Relaxed structures from a DFT study of S on C's site in B4C (Cm)

They can include metastable forms and reference structures, such as a clean host or a free molecule. Learned potentials proposed many of the starting structures, and made any amorphous part.

A periodic cell (B252C62S, charge +2), relaxed in r2SCAN:
315
Lattice="1.4589 0 13.2618 -10.6971 -8.391 -4.4211 10.6971 -8.391 4.4211" pbc="T T T"
B -8.279 -9.293 -3.128
B -8.28 -7.488 -3.128
B -5.372 -9.764 -2.154
B -5.372 -7.018 -2.154
B -8.815 -8.391 -1.69
B -4.499 -11.186 -1.632
B -4.5 -5.596 -1.632
B -6.297 -11.184 -1.524
B -6.297 -5.598 -1.524
C -5.243 -8.391 -1.326
B -2.212 -11.179 -0.852
B -2.212 -5.603 -0.852
B -6.581 -8.391 -0.843
C -7.933 -8.391 -0.353
C -3.55 -11.187 -0.344
C -3.55 -5.596 -0.344
C -2.64 -13.983 -0.03
B -4.372 -8.391 -0.005
C -2.641 -8.391 -0.028
C -2.64 -2.799 -0.03
B 0.904 -15.337 0.469
B 0.873 -12.622 0.518
B -3.502 -12.544 0.517
B -7.879 -9.753 0.518
B -3.501 -9.827 0.52
B 0.872 -9.752 0.523
B -7.879 -7.029 0.518
B -3.501 -6.955 0.52
B 0.872 -7.03 0.523
B -3.502 -4.238 0.517
B 0.873 -4.16 0.517
B 0.903 -1.445 0.469
B -1.989 -14.879 1.33
B -1.993 -13.079 1.337
B 2.384 -12.09 1.341
B -6.367 -10.286 1.337
B 2.381 -10.289 1.343
B -1.993 -9.291 1.34
B -1.993 -7.49 1.34
B -6.367 -6.496 1.337
B 2.381 -6.493 1.343
B 2.383 -4.692 1.341
B -1.993 -3.703 1.337
B -1.989 -1.903 1.33
B -0.552 -15.853 1.355
B -0.571 -12.096 1.427
B -0.572 -10.279 1.43
B -4.945 -9.299 1.426
B -4.945 -7.483 1.426
B -0.572 -6.503 1.43
B -0.572 -4.686 1.427
B -0.551 -0.929 1.355
B 0.997 -15.334 2.207
B 0.997 -1.447 2.208
B -3.43 -12.556 2.267
B 0.942 -12.608 2.269
B 5.321 -12.565 2.273
B -7.797 -9.767 2.274
B -3.429 -9.812 2.268
B 0.946 -9.764 2.27
B 5.321 -9.814 2.275
B -7.797 -7.015 2.274
B -3.429 -6.97 2.268
B 0.947 -7.017 2.27
B 5.321 -6.967 2.275
B -3.43 -4.226 2.266
B 0.942 -4.174 2.268
B 5.322 -4.217 2.273
B -2.558 -13.976 2.778
B 1.821 -11.188 2.789
B -2.554 -8.391 2.786
B 6.197 -8.391 2.791
B 1.821 -5.594 2.789
B -2.558 -2.806 2.778
B 0.024 -11.185 2.902
B -4.349 -8.391 2.897
B 4.4 -8.391 2.907
B 0.024 -5.597 2.902
C 1.071 -14.002 3.088
C -3.297 -11.186 3.094
C 5.453 -11.19 3.097
C -7.677 -8.391 3.096
C 1.077 -8.391 3.096
C -3.297 -5.595 3.094
C 5.453 -5.592 3.097
C 1.071 -2.779 3.089
B -0.273 -13.922 3.553
B -4.639 -11.182 3.57
B 4.108 -11.186 3.569
B -9.003 -8.391 3.613
B -0.266 -8.391 3.57
B 8.486 -8.391 3.551
B -4.639 -5.599 3.57
B 4.108 -5.595 3.569
B -0.273 -2.86 3.553
C -1.615 -13.958 4.081
C -5.978 -11.191 4.075
C 2.77 -11.188 4.077
C -1.605 -8.391 4.076
C 7.153 -8.391 4.077
C -5.978 -5.592 4.075
C 2.77 -5.595 4.077
C -1.615 -2.825 4.081
B 1.944 -13.981 4.416
C 3.675 -13.987 4.389
B -2.435 -11.176 4.417
C -0.697 -11.181 4.395
B 6.323 -11.19 4.415
B -6.797 -8.391 4.412
C -5.069 -8.391 4.385
B 1.946 -8.391 4.417
C 3.679 -8.391 4.395
B -2.435 -5.606 4.417
C -0.697 -5.601 4.395
B 6.323 -5.592 4.415
B 1.943 -2.801 4.416
C 3.675 -2.795 4.389
B -1.557 -12.593 4.949
B 2.821 -12.544 4.939
B -5.927 -9.828 4.934
B 2.819 -9.828 4.941
B 7.197 -9.752 4.937
B -1.557 -9.746 4.942
B -5.928 -6.954 4.934
B -1.557 -7.036 4.942
B 2.819 -6.955 4.941
B 7.197 -7.031 4.937
B -1.557 -4.189 4.949
B 2.821 -4.238 4.938
B 4.329 -13.084 5.758
B -0.046 -12.081 5.768
B 5.752 -12.099 5.846
B -3.001 -10.273 5.849
B -0.047 -10.283 5.763
B 5.751 -10.28 5.848
B -7.372 -9.302 5.84
B -4.42 -9.29 5.754
B 1.375 -9.299 5.849
B 4.327 -9.291 5.762
B -7.372 -7.481 5.84
B -4.42 -7.492 5.754
B 1.375 -7.483 5.849
B 4.327 -7.49 5.762
B -3 -6.51 5.849
B -0.046 -6.499 5.763
B 5.752 -6.502 5.848
B -0.046 -4.701 5.768
B 5.752 -4.683 5.847
B 1.379 -3.719 5.85
B 4.329 -3.698 5.758
B -0.024 -15.793 5.91
B 1.401 -14.864 5.874
B 1.379 -13.064 5.85
B -3.004 -12.088 5.853
B -3.005 -4.694 5.853
B 1.4 -1.919 5.874
B -0.024 -0.988 5.91
B -1.487 -12.598 6.695
B 2.898 -12.556 6.69
B -5.853 -9.814 6.68
B -1.483 -9.76 6.691
B 2.89 -9.813 6.69
B 7.269 -9.774 6.686
B -5.853 -6.967 6.681
B -1.483 -7.021 6.691
B 2.89 -6.968 6.69
B 7.27 -7.008 6.686
B -1.487 -4.184 6.695
B 2.898 -4.226 6.69
B 10.834 -8.391 7.085
B 3.774 -13.982 7.207
B -0.608 -11.181 7.212
B -4.979 -8.391 7.199
B 3.757 -8.391 7.207
B -0.608 -5.601 7.212
B 3.774 -2.8 7.207
B 1.982 -13.973 7.33
B -2.406 -11.181 7.323
B 6.343 -11.192 7.32
B -6.77 -8.391 7.296
B 1.965 -8.391 7.321
B -2.406 -5.601 7.323
B 6.344 -5.59 7.32
B 1.982 -2.809 7.33
C -1.373 -13.969 7.535
C -5.717 -11.184 7.51
C 3.022 -11.186 7.516
C -1.352 -8.391 7.518
C 7.371 -8.391 7.507
C -5.717 -5.597 7.51
C 3.022 -5.595 7.516
C -1.373 -2.813 7.535
B 1.679 -11.177 7.996
B -2.695 -8.391 7.992
B 6.009 -8.391 7.95
B 1.679 -5.604 7.996
C 0.339 -11.184 8.499
C -4.035 -8.391 8.493
C 4.698 -8.391 8.506
C 0.339 -5.598 8.499
B -0.484 -13.977 8.845
C 1.249 -13.977 8.812
B -4.852 -11.188 8.831
C -3.123 -11.186 8.814
B 3.888 -11.189 8.837
C 5.623 -11.188 8.814
B -9.218 -8.391 8.787
C -7.484 -8.391 8.773
B -0.485 -8.391 8.839
C 1.248 -8.391 8.815
S 10.08 -8.391 8.765
B -4.852 -5.594 8.831
C -3.123 -5.595 8.814
B 3.888 -5.593 8.837
C 5.622 -5.594 8.814
B -0.484 -2.805 8.845
C 1.249 -2.805 8.812
B 8.102 -8.391 8.873
B 0.388 -15.411 9.367
B -3.99 -12.621 9.368
B 4.764 -12.625 9.36
B 0.387 -12.54 9.363
B 9.021 -9.957 9.43
B -3.979 -9.751 9.357
B 0.388 -9.825 9.364
B 4.754 -9.753 9.365
B -3.979 -7.031 9.357
B 0.388 -6.957 9.364
B 4.754 -7.029 9.365
B 9.021 -6.825 9.43
B -3.99 -4.161 9.368
B 0.387 -4.242 9.362
B 4.764 -4.157 9.36
B 0.388 -1.371 9.367
B 1.901 -14.881 10.177
B 1.896 -13.081 10.177
B -2.478 -12.087 10.184
B 6.272 -12.093 10.186
B -2.475 -10.286 10.183
B 6.248 -10.299 10.191
B 1.896 -9.291 10.183
B 1.896 -7.491 10.183
B -2.475 -6.495 10.183
B 6.248 -6.483 10.191
B -2.479 -4.695 10.184
B 6.271 -4.689 10.186
B 1.896 -3.701 10.177
B 1.9 -1.9 10.177
B -1.057 -14.889 10.273
B -1.056 -13.072 10.274
B 3.319 -12.099 10.268
B -5.417 -10.281 10.256
B 3.313 -10.282 10.272
B -1.055 -9.299 10.272
B 7.651 -9.304 10.312
B -1.055 -7.483 10.272
B 7.651 -7.478 10.312
B -5.416 -6.5 10.256
B 3.314 -6.5 10.272
B 3.318 -4.683 10.269
B -1.055 -3.71 10.274
B -1.058 -1.893 10.273
B 0.461 -15.401 11.106
B 0.462 -12.557 11.111
B 4.835 -12.613 11.11
B 0.461 -9.812 11.112
B 4.825 -9.766 11.117
B 0.46 -6.97 11.112
B 4.825 -7.015 11.117
B 0.462 -4.224 11.111
B 4.835 -4.168 11.11
B 0.461 -1.38 11.106
B 9.181 -9.833 11.159
B 9.181 -6.949 11.159
B 1.337 -13.979 11.621
B 5.702 -11.192 11.634
B 1.336 -8.391 11.63
B 5.702 -5.59 11.634
B 1.337 -2.803 11.621
B -0.459 -13.981 11.742
B 3.908 -11.191 11.744
B -0.461 -8.391 11.743
B 10.077 -8.391 11.68
B 3.908 -5.591 11.744
B -0.459 -2.801 11.742
B 8.274 -8.391 11.778
C 0.591 -11.187 11.937
C 4.962 -8.391 11.94
C 0.591 -5.595 11.937
B 3.635 -13.966 12.39
B 3.618 -8.391 12.418
B 3.635 -2.815 12.39
B 7.986 -11.228 12.457
B 7.986 -5.554 12.457
C 2.296 -13.97 12.898
C 6.643 -11.188 12.928
C 2.281 -8.391 12.923
C 11.039 -8.391 12.939
C 6.643 -5.594 12.928
C 2.296 -2.812 12.898
C 3.191 -11.19 13.236
C 7.56 -8.391 13.248
C 3.19 -5.592 13.236
B 1.458 -11.186 13.257
B 5.826 -8.391 13.265
B 1.458 -5.596 13.257
B 6.701 -9.829 13.791
B 6.701 -6.953 13.791
B 8.216 -9.293 14.608
B 8.215 -7.488 14.608
B 5.264 -13.079 14.69
B 5.261 -9.3 14.698
B 5.26 -7.482 14.698
B 5.265 -3.703 14.69
C 11.288 -8.391 16.335

A periodic cell (B252C62S), relaxed in r2SCAN:
315
Lattice="1.4589 0 13.2618 -10.6971 -8.391 -4.4211 10.6971 -8.391 4.4211" pbc="T T T"
B -8.256 -7.501 -3.159
B -8.263 -9.312 -3.148
B -5.371 -9.766 -2.154
B -5.372 -7.019 -2.159
B -8.795 -8.401 -1.722
B -4.498 -11.187 -1.631
B -4.505 -5.597 -1.633
B -6.297 -11.187 -1.525
B -6.307 -5.603 -1.53
C -5.247 -8.392 -1.33
B -2.21 -11.187 -0.843
B -6.585 -8.389 -0.84
B -2.215 -5.596 -0.849
C -7.936 -8.393 -0.36
C -3.55 -11.188 -0.341
C -3.554 -5.593 -0.345
C -2.632 -13.982 -0.018
B -0.002 -11.192 0.004
B -4.376 -8.391 -0.008
C -2.644 -8.39 -0.029
B -0.003 -5.599 0.002
C -2.64 -2.798 -0.027
B 0.929 -15.348 0.438
B 0.866 -12.631 0.532
B -3.499 -12.547 0.524
B -7.898 -9.754 0.516
B -3.504 -9.826 0.52
B 0.87 -9.758 0.528
B -7.903 -7.025 0.51
B -3.505 -6.954 0.517
B 0.87 -7.034 0.527
B -3.504 -4.233 0.519
B 0.872 -4.165 0.521
B 0.92 -1.46 0.451
B -0.509 -15.871 1.326
B -1.988 -13.076 1.35
B -6.377 -10.285 1.334
B 2.376 -10.299 1.349
B -1.995 -9.29 1.34
B -1.997 -7.489 1.339
B -6.381 -6.493 1.327
B 2.378 -6.496 1.348
B 2.379 -4.693 1.345
B -1.993 -3.701 1.343
B -1.981 -1.904 1.333
B -0.53 -0.941 1.336
B -1.964 -14.881 1.351
B -0.574 -12.096 1.437
B 2.367 -12.106 1.355
B -0.575 -10.282 1.433
B -4.951 -9.297 1.423
B -4.953 -7.48 1.42
B -0.574 -6.504 1.432
B -0.573 -4.688 1.431
B 1.046 -15.341 2.156
B 1.018 -1.465 2.189
B -3.431 -12.554 2.271
B 0.913 -12.642 2.296
B 5.316 -12.567 2.272
B -7.808 -9.769 2.267
B -3.434 -9.808 2.266
B 0.94 -9.774 2.276
B 5.315 -9.815 2.284
B -7.806 -7.014 2.265
B -3.434 -6.965 2.265
B 0.942 -7.018 2.275
B 5.317 -6.97 2.281
B -3.433 -4.22 2.268
B 0.937 -4.17 2.276
B 5.324 -4.219 2.274
B -2.553 -13.962 2.805
B 1.807 -11.204 2.791
B -2.559 -8.387 2.784
B 6.198 -8.391 2.798
B 1.818 -5.594 2.79
B -2.555 -2.801 2.792
B 0.014 -11.199 2.908
B -4.354 -8.387 2.891
B 4.397 -8.393 2.913
B 0.021 -5.593 2.903
C 0.974 -14.031 3.077
C -3.301 -11.177 3.097
C 5.444 -11.193 3.102
C -7.682 -8.39 3.089
C 1.076 -8.394 3.099
C -3.299 -5.594 3.094
C 5.455 -5.593 3.103
C 1.055 -2.786 3.091
B -0.379 -14.405 3.643
B -4.643 -11.187 3.568
B 4.099 -11.193 3.576
B -9.022 -8.393 3.574
B -0.269 -8.394 3.569
B 8.494 -8.391 3.557
B -4.642 -5.591 3.566
B 4.111 -5.597 3.575
B -0.282 -2.745 3.624
C -5.981 -11.194 4.073
C 2.76 -11.19 4.079
C -1.608 -8.383 4.072
C 7.16 -8.389 4.082
C -5.982 -5.589 4.067
C 2.771 -5.598 4.076
C -1.632 -2.818 4.092
C -1.699 -13.884 4.156
B 1.885 -13.996 4.394
C 3.649 -13.989 4.377
B -2.445 -11.151 4.429
C -0.704 -11.172 4.401
B 6.322 -11.186 4.418
B -6.805 -8.392 4.405
C -5.073 -8.389 4.378
B 1.945 -8.393 4.42
C 3.678 -8.393 4.399
B -2.433 -5.599 4.418
C -0.698 -5.597 4.394
B 6.33 -5.595 4.421
B 1.937 -2.802 4.414
C 3.67 -2.799 4.387
B -1.57 -12.554 4.945
B 2.799 -12.558 4.927
B -5.927 -9.828 4.928
B 2.815 -9.831 4.945
B -1.559 -9.734 4.946
B 7.203 -9.749 4.945
B -5.931 -6.953 4.927
B -1.556 -7.031 4.939
B 2.82 -6.957 4.943
B -1.56 -4.173 4.944
B 2.82 -4.238 4.938
B 7.212 -7.029 4.95
B 4.317 -13.084 5.75
B -4.421 -9.282 5.749
B -4.423 -7.488 5.747
B 1.361 -13.066 5.845
B -0.056 -12.072 5.768
B 5.747 -12.096 5.844
B -0.05 -10.275 5.767
B -7.371 -9.305 5.833
B 4.328 -9.292 5.764
B -7.374 -7.481 5.834
B 4.33 -7.492 5.764
B -3 -6.508 5.847
B -0.047 -6.498 5.76
B -0.05 -4.7 5.763
B 5.752 -4.685 5.848
B 1.379 -3.72 5.848
B 4.328 -3.699 5.757
B -0.033 -15.847 5.887
B 1.375 -14.868 5.893
B -3.01 -12.063 5.867
B -3.003 -10.254 5.859
B 5.756 -10.274 5.851
B 1.375 -9.296 5.854
B 1.376 -7.481 5.851
B 5.758 -6.505 5.851
B -3.003 -4.694 5.854
B 1.371 -1.913 5.875
B -0.103 -1.043 5.859
B -1.492 -12.585 6.699
B 2.887 -12.559 6.681
B -5.849 -9.815 6.672
B 2.891 -9.813 6.692
B 7.279 -9.762 6.697
B -1.485 -9.75 6.696
B -5.854 -6.967 6.674
B -1.483 -7.019 6.689
B 2.893 -6.969 6.692
B 7.278 -7.01 6.7
B -1.488 -4.186 6.694
B 2.896 -4.225 6.689
B 10.88 -8.434 7.045
B 3.766 -13.981 7.199
B -0.612 -11.173 7.214
B -4.979 -8.389 7.192
B 3.765 -8.391 7.21
B -0.609 -5.602 7.207
B 3.77 -2.8 7.204
B 1.974 -13.972 7.324
B -2.406 -11.171 7.328
B 6.344 -11.186 7.319
B -6.765 -8.398 7.284
B 1.97 -8.39 7.324
B -2.405 -5.601 7.319
B 6.345 -5.593 7.321
B 1.976 -2.808 7.323
C -1.377 -13.955 7.549
C -5.712 -11.182 7.508
C 3.02 -11.188 7.513
C -1.346 -8.382 7.523
C 7.395 -8.386 7.535
C -5.713 -5.598 7.505
C 3.022 -5.596 7.517
C -1.374 -2.843 7.554
B 1.676 -11.186 7.989
B -2.692 -8.391 7.983
B 6.046 -8.388 7.995
B 1.678 -5.599 7.991
C 0.34 -11.182 8.502
C -4.031 -8.394 8.486
C 4.709 -8.39 8.504
C 0.339 -5.6 8.498
S 10.128 -7.835 8.562
B -0.488 -13.974 8.849
C 1.246 -13.976 8.811
B -4.844 -11.193 8.83
C -3.118 -11.187 8.817
B 3.888 -11.188 8.836
C 5.622 -11.188 8.812
B -9.204 -8.401 8.766
C -7.468 -8.407 8.752
B -0.482 -8.389 8.842
C 1.25 -8.391 8.818
B -4.846 -5.592 8.826
C -3.119 -5.591 8.812
B 3.887 -5.595 8.84
C 5.621 -5.595 8.819
B -0.487 -2.814 8.847
C 1.247 -2.808 8.81
B 8.264 -8.35 8.858
B 0.385 -15.415 9.357
B -3.986 -12.628 9.369
B 4.763 -12.624 9.358
B 0.385 -12.541 9.365
B -3.974 -9.754 9.355
B 0.39 -9.825 9.366
B 4.757 -9.752 9.365
B -3.97 -7.03 9.35
B 0.389 -6.957 9.366
B 4.75 -7.031 9.37
B -3.992 -4.155 9.365
B 0.386 -4.244 9.364
B 4.761 -4.16 9.363
B 0.386 -1.371 9.357
B 9.131 -9.905 9.457
B 8.746 -6.674 9.539
B 1.898 -14.881 10.173
B 1.894 -13.081 10.176
B -2.475 -12.089 10.186
B 6.272 -12.091 10.182
B -5.407 -10.29 10.249
B -2.473 -10.288 10.185
B 6.26 -10.293 10.178
B 1.897 -9.291 10.187
B 1.894 -7.491 10.188
B -5.407 -6.506 10.242
B -2.474 -6.493 10.183
B 6.233 -6.494 10.21
B -2.481 -4.694 10.185
B 6.269 -4.686 10.192
B 1.893 -3.704 10.175
B 1.898 -1.904 10.172
B -1.058 -14.891 10.274
B -1.054 -13.073 10.282
B 3.318 -12.097 10.267
B 3.316 -10.281 10.273
B 7.704 -9.356 10.278
B -1.053 -9.299 10.273
B -1.054 -7.482 10.274
B 3.308 -6.5 10.275
B 3.314 -4.685 10.27
B -1.055 -3.714 10.278
B -1.06 -1.897 10.27
B 7.614 -7.517 10.37
B 0.461 -15.403 11.099
B 0.463 -12.559 11.114
B 4.837 -12.611 11.107
B 0.461 -9.813 11.115
B 4.83 -9.765 11.114
B 0.46 -6.97 11.116
B 4.811 -7.016 11.125
B 0.46 -4.227 11.112
B 4.831 -4.17 11.112
B 0.458 -1.383 11.097
B 9.143 -9.845 11.184
B 9.16 -6.956 11.173
B 1.339 -13.981 11.617
B 5.705 -11.187 11.631
B 1.335 -8.392 11.634
B 10.088 -8.429 11.634
B 5.694 -5.592 11.641
B 1.336 -2.807 11.616
B -0.456 -13.984 11.747
B 3.909 -11.191 11.746
B -0.462 -8.392 11.743
B 3.901 -5.591 11.748
B -0.46 -2.802 11.741
B 8.263 -8.404 11.787
C 0.591 -11.187 11.94
C 4.956 -8.393 11.947
C 0.589 -5.597 11.942
B 3.639 -13.96 12.387
B 7.984 -11.194 12.445
B 3.615 -8.399 12.427
B 3.639 -2.821 12.386
B 7.984 -5.574 12.458
C 2.301 -13.967 12.887
C 6.64 -11.182 12.929
C 2.277 -8.394 12.928
C 11.034 -8.391 12.927
C 6.639 -5.601 12.932
C 2.3 -2.829 12.885
C 3.188 -11.194 13.241
C 3.187 -5.597 13.24
B 5.823 -8.394 13.273
C 7.553 -8.398 13.257
B 6.694 -9.83 13.8
B 6.696 -6.958 13.798
B 8.209 -9.296 14.614
B 8.21 -7.491 14.611
B 5.26 -13.083 14.687
B 5.255 -9.305 14.707
B 5.257 -7.485 14.705
B 5.268 -3.708 14.689
C 11.29 -8.396 16.322

A periodic cell (B252C62S, charge -2), relaxed in r2SCAN:
315
Lattice="1.4589 0 13.2618 -10.6971 -8.391 -4.4211 10.6971 -8.391 4.4211" pbc="T T T"
B -8.25 -7.494 -3.16
B -8.272 -9.302 -3.13
B -5.372 -9.763 -2.152
B -5.369 -7.017 -2.154
B -8.795 -8.374 -1.721
B -4.499 -11.184 -1.632
B -4.5 -5.596 -1.633
B -6.298 -11.183 -1.519
B -6.3 -5.598 -1.527
C -5.247 -8.389 -1.324
B -2.211 -11.191 -0.84
B -6.587 -8.392 -0.833
B -2.211 -5.585 -0.836
C -7.934 -8.388 -0.352
C -3.552 -11.18 -0.343
C -3.553 -5.595 -0.343
C -2.636 -13.969 -0.033
B -0.003 -11.181 0.006
B -4.374 -8.388 -0.003
C -2.642 -8.388 -0.024
B -0.003 -5.583 0.022
C -2.641 -2.802 -0.027
B 0.932 -15.334 0.435
B 0.871 -12.614 0.525
B -3.498 -12.542 0.521
B -7.904 -9.754 0.527
B -3.503 -9.823 0.523
B 0.87 -9.743 0.533
B -7.877 -7.019 0.521
B -3.498 -6.953 0.522
B 0.867 -7.017 0.545
B -3.504 -4.234 0.522
B 0.903 -1.443 0.485
B 0.859 -4.141 0.553
B -0.51 -15.841 1.321
B -1.961 -14.864 1.335
B -1.986 -13.068 1.341
B 2.377 -12.083 1.344
B -6.379 -10.282 1.341
B -1.994 -9.287 1.343
B -1.993 -7.486 1.347
B -6.355 -6.485 1.336
B -1.996 -3.699 1.348
B -1.984 -1.903 1.342
B -0.569 -12.086 1.436
B -0.573 -10.274 1.436
B 2.376 -10.28 1.351
B -4.949 -9.295 1.428
B -4.94 -7.478 1.427
B -0.574 -6.492 1.449
B 2.375 -6.471 1.364
B 2.36 -4.662 1.378
B -0.545 -0.907 1.359
B -0.582 -4.675 1.452
B 1.066 -15.3 2.145
B 0.992 -1.427 2.237
B -3.428 -12.557 2.27
B 0.944 -12.611 2.279
B 5.321 -12.566 2.269
B -7.809 -9.769 2.277
B -3.432 -9.809 2.27
B 0.942 -9.761 2.282
B 5.314 -9.813 2.286
B -7.758 -7.006 2.278
B -3.429 -6.966 2.272
B 0.941 -6.999 2.292
B 5.323 -6.968 2.282
B -3.436 -4.217 2.269
B 5.322 -4.217 2.274
B 0.895 -4.117 2.329
B -2.535 -13.96 2.795
B 1.818 -11.184 2.791
B -2.556 -8.389 2.789
B 6.2 -8.392 2.8
B 1.807 -5.567 2.812
B -2.557 -2.808 2.796
B 0.019 -11.193 2.908
B -4.352 -8.389 2.896
B 4.4 -8.389 2.919
B 0.012 -5.573 2.922
C 1.036 -13.971 3.051
C -3.299 -11.177 3.098
C 5.445 -11.195 3.099
C -7.686 -8.386 3.096
C 1.08 -8.382 3.111
C -3.296 -5.597 3.099
C 5.452 -5.589 3.102
C 0.969 -2.734 3.164
B -9.06 -8.381 3.503
B -4.639 -11.201 3.571
B 4.105 -11.188 3.587
B -0.264 -8.387 3.581
B 8.497 -8.391 3.571
B -4.634 -5.579 3.578
B 4.11 -5.597 3.585
B -0.297 -14.306 3.673
B -0.337 -2.46 3.871
C -1.683 -13.89 4.139
C -5.976 -11.199 4.081
C 2.766 -11.185 4.087
C -1.606 -8.389 4.078
C 7.16 -8.389 4.081
C -5.97 -5.59 4.085
C 2.773 -5.596 4.091
C -1.705 -2.853 4.116
S -0.387 -16.028 4.171
B 1.912 -13.99 4.397
C 3.668 -13.986 4.384
B -2.442 -11.158 4.433
C -0.701 -11.181 4.403
B 6.32 -11.192 4.417
B -6.815 -8.396 4.411
C -5.076 -8.394 4.383
B 1.951 -8.389 4.434
C 3.684 -8.389 4.41
B -2.436 -5.607 4.432
C -0.703 -5.598 4.409
B 6.327 -5.587 4.421
B 1.928 -2.791 4.426
C 3.668 -2.795 4.393
B -1.588 -12.577 4.945
B 2.809 -12.557 4.937
B -5.928 -9.832 4.932
B 7.2 -9.757 4.943
B -1.554 -9.742 4.949
B -5.931 -6.959 4.933
B -1.555 -7.036 4.948
B 7.214 -7.02 4.944
B 2.82 -4.233 4.947
B 2.825 -9.825 4.956
B 2.829 -6.956 4.96
B -1.579 -4.175 4.952
B 4.332 -13.08 5.754
B -0.056 -12.083 5.767
B 5.749 -12.095 5.843
B -0.045 -10.283 5.771
B 5.752 -10.287 5.846
B -7.373 -9.309 5.837
B -4.421 -9.288 5.755
B 4.342 -9.29 5.774
B -7.376 -7.485 5.84
B -4.423 -7.497 5.754
B 4.348 -7.49 5.779
B -0.046 -6.503 5.77
B -0.056 -4.702 5.768
B 5.757 -4.68 5.849
B 4.331 -3.695 5.761
B -0.094 -1.049 5.83
B 0.1 -15.971 5.928
B 1.424 -14.899 5.936
B 1.372 -13.08 5.853
B -3.011 -12.067 5.87
B -3 -10.258 5.863
B 1.384 -9.297 5.867
B 1.386 -7.484 5.868
B -3 -6.522 5.859
B 5.767 -6.496 5.852
B -3.012 -4.711 5.873
B 1.385 -3.73 5.863
B 1.363 -1.935 5.907
B -1.49 -12.602 6.694
B 2.899 -12.558 6.689
B -5.851 -9.818 6.677
B -1.482 -9.758 6.7
B 2.908 -9.809 6.705
B 7.264 -9.77 6.681
B -5.855 -6.976 6.679
B -1.481 -7.028 6.698
B 2.91 -6.976 6.709
B 7.293 -7.014 6.686
B -1.492 -4.197 6.702
B 2.905 -4.23 6.698
B 10.863 -8.363 7.067
B 3.796 -13.974 7.205
B -0.611 -11.183 7.213
B -4.98 -8.395 7.196
B 3.81 -8.394 7.237
B -0.609 -5.607 7.213
B 3.773 -2.801 7.212
B 2.004 -13.972 7.332
B -2.405 -11.181 7.33
B 6.339 -11.186 7.32
B -6.766 -8.404 7.289
B 1.992 -8.392 7.339
B -2.402 -5.611 7.328
B 6.354 -5.6 7.319
B 1.984 -2.818 7.337
C 7.361 -8.395 7.441
C -1.36 -13.991 7.505
C -5.724 -11.181 7.519
C 3.022 -11.188 7.522
C -1.34 -8.392 7.531
C -5.713 -5.614 7.516
C 3.03 -5.599 7.53
C -1.373 -2.857 7.555
B 1.677 -11.189 7.986
B -2.689 -8.395 7.982
B 1.682 -5.597 7.992
B 6.157 -8.429 8.195
C 0.341 -11.183 8.503
C -4.029 -8.394 8.488
C 4.738 -8.403 8.547
C 0.344 -5.602 8.504
B -0.493 -13.986 8.825
C 1.252 -13.985 8.809
B -4.849 -11.192 8.837
C -3.122 -11.189 8.819
C 5.609 -11.194 8.831
B -9.2 -8.388 8.774
C -7.467 -8.404 8.756
B -0.477 -8.39 8.849
C 1.257 -8.392 8.828
B -4.841 -5.595 8.832
C -3.114 -5.595 8.816
C 5.623 -5.601 8.829
B -0.49 -2.819 8.848
C 1.249 -2.811 8.82
B 3.88 -11.193 8.852
B 8.015 -8.476 8.906
B 3.892 -5.602 8.855
B 0.382 -15.425 9.35
B -3.985 -12.63 9.367
B 4.758 -12.626 9.372
B 0.384 -12.55 9.355
B 9.054 -9.855 9.384
B -3.977 -9.753 9.358
B 0.391 -9.827 9.372
B 4.739 -9.76 9.394
B -3.967 -7.03 9.355
B 0.394 -6.957 9.373
B 4.747 -7.043 9.393
B 8.772 -6.86 9.374
B -3.984 -4.154 9.364
B 0.39 -4.244 9.372
B 4.764 -4.165 9.373
B 0.385 -1.373 9.355
B 1.893 -14.888 10.173
B 1.887 -13.089 10.173
B -2.478 -12.087 10.184
B 6.256 -12.108 10.208
B -2.475 -10.286 10.186
B 6.229 -10.327 10.232
B 1.895 -9.293 10.198
B 1.896 -7.49 10.198
B -5.402 -6.504 10.245
B -2.471 -6.494 10.186
B 6.24 -6.488 10.223
B -2.476 -4.695 10.185
B 6.268 -4.688 10.201
B 1.895 -3.703 10.187
B 1.896 -1.905 10.177
B -1.06 -14.893 10.263
B -1.057 -13.076 10.264
B 3.306 -12.11 10.277
B -5.413 -10.284 10.256
B 3.303 -10.294 10.289
B 7.605 -9.363 10.326
B -1.053 -9.298 10.278
B -1.051 -7.481 10.279
B 7.588 -7.548 10.322
B 3.311 -6.497 10.293
B 3.316 -4.684 10.283
B -1.052 -3.716 10.284
B -1.059 -1.899 10.272
B 0.456 -15.406 11.096
B 0.457 -12.561 11.104
B 4.815 -12.625 11.123
B 9.166 -9.872 11.137
B 0.458 -9.812 11.121
B 4.811 -9.781 11.137
B 0.461 -6.967 11.124
B 4.814 -7.012 11.142
B 9.212 -6.989 11.08
B 0.463 -4.224 11.121
B 4.83 -4.169 11.123
B 0.458 -1.382 11.099
B 1.332 -13.98 11.613
B 1.333 -8.388 11.643
B 10.024 -8.45 11.647
B 1.336 -2.801 11.626
B -0.462 -13.981 11.735
B 5.677 -11.209 11.658
B -0.461 -8.39 11.749
B 5.698 -5.588 11.653
B -0.459 -2.802 11.746
B 3.893 -11.199 11.759
B 8.235 -8.437 11.764
B 3.904 -5.583 11.768
C 0.588 -11.189 11.94
C 4.947 -8.397 11.961
C 0.593 -5.594 11.954
B 3.636 -13.957 12.383
B 7.98 -11.167 12.413
B 3.61 -8.387 12.441
B 7.997 -5.624 12.397
B 3.629 -2.809 12.41
C 2.298 -13.952 12.879
C 6.641 -11.184 12.933
C 2.271 -8.377 12.939
C 11.016 -8.403 12.919
C 6.664 -5.599 12.93
C 2.289 -2.81 12.908
C 3.183 -11.179 13.243
B 5.818 -8.39 13.282
C 7.55 -8.404 13.254
C 3.182 -5.577 13.263
B 6.688 -9.828 13.803
B 6.701 -6.959 13.797
B 8.208 -9.299 14.615
B 8.212 -7.497 14.61
B 5.266 -13.078 14.684
B 5.253 -9.292 14.713
B 5.257 -7.472 14.713
B 5.265 -3.701 14.697
C 11.291 -8.394 16.328
